Relaxed surfaces of ScAu3 (I4/mmm)

Miller indices refer to the conventional cell with roughly a = 4.1 Å, c = 8.3 Å. A slab's termination, or an adsorbate's site, needn't be the most stable one. Unless it was free, the lattice is the bulk crystal's, which may come from another functional.

A (213) slab (42 Au and 14 Sc atoms), relaxed in r2SCAN:
56
Lattice="5.0101 0 0 -1.4436 18.5647 0 0 0 25.7142" pbc="T T F"
Au 1.668 18.187 7.573
Au 0.678 0.984 7.859
Au 2.56 10.358 8.134
Sc 3.144 2.302 8.374
Sc 0.016 11.688 8.43
Au 2.533 13.216 8.427
Au 0.659 3.793 8.532
Au 3.142 5.152 8.977
Au 0.005 14.518 8.953
Au 2.532 15.932 9.211
Au 0.657 6.526 9.274
Sc 3.118 7.985 9.69
Sc -0.012 17.364 9.666
Au 0.574 9.355 9.919
Au 3.978 0.208 10.237
Au 1.436 1.681 10.661
Au 3.273 10.969 10.756
Au 3.932 3.095 10.986
Au 0.779 12.382 10.995
Sc 1.428 4.577 11.226
Sc 3.271 13.867 11.158
Au 3.927 5.961 11.745
Au 0.769 15.262 11.704
Au 1.411 7.419 12.02
Au 3.237 16.664 12.044
Au 3.93 8.755 12.367
Au 0.72 18.07 12.403
Sc 4.67 1.028 12.857
Sc 1.444 10.31 12.857
Au 2.167 2.55 13.311
Au 3.968 11.866 13.347
Au 4.66 3.956 13.67
Au 1.476 13.201 13.694
Au 2.118 5.359 14.011
Au -1.04 14.659 13.969
Sc 1.459 16.043 14.488
Sc -0.384 6.753 14.556
Au 2.109 8.239 14.719
Au -1.045 17.526 14.728
Au -0.385 9.652 14.958
Au 2.894 0.375 15.053
Au 0.353 1.848 15.477
Au 2.313 11.265 15.796
Sc 2.9 3.256 16.048
Sc -0.231 12.635 16.024
Au 2.23 14.094 16.44
Au 0.355 4.688 16.503
Au -0.254 15.468 16.737
Au 2.882 6.102 16.761
Au 2.228 16.827 17.182
Au 0.355 7.404 17.287
Sc 2.871 8.932 17.284
Sc -0.257 18.319 17.34
Au 0.327 10.262 17.58
Au 3.653 1.072 17.855
Au 1.22 2.434 18.141
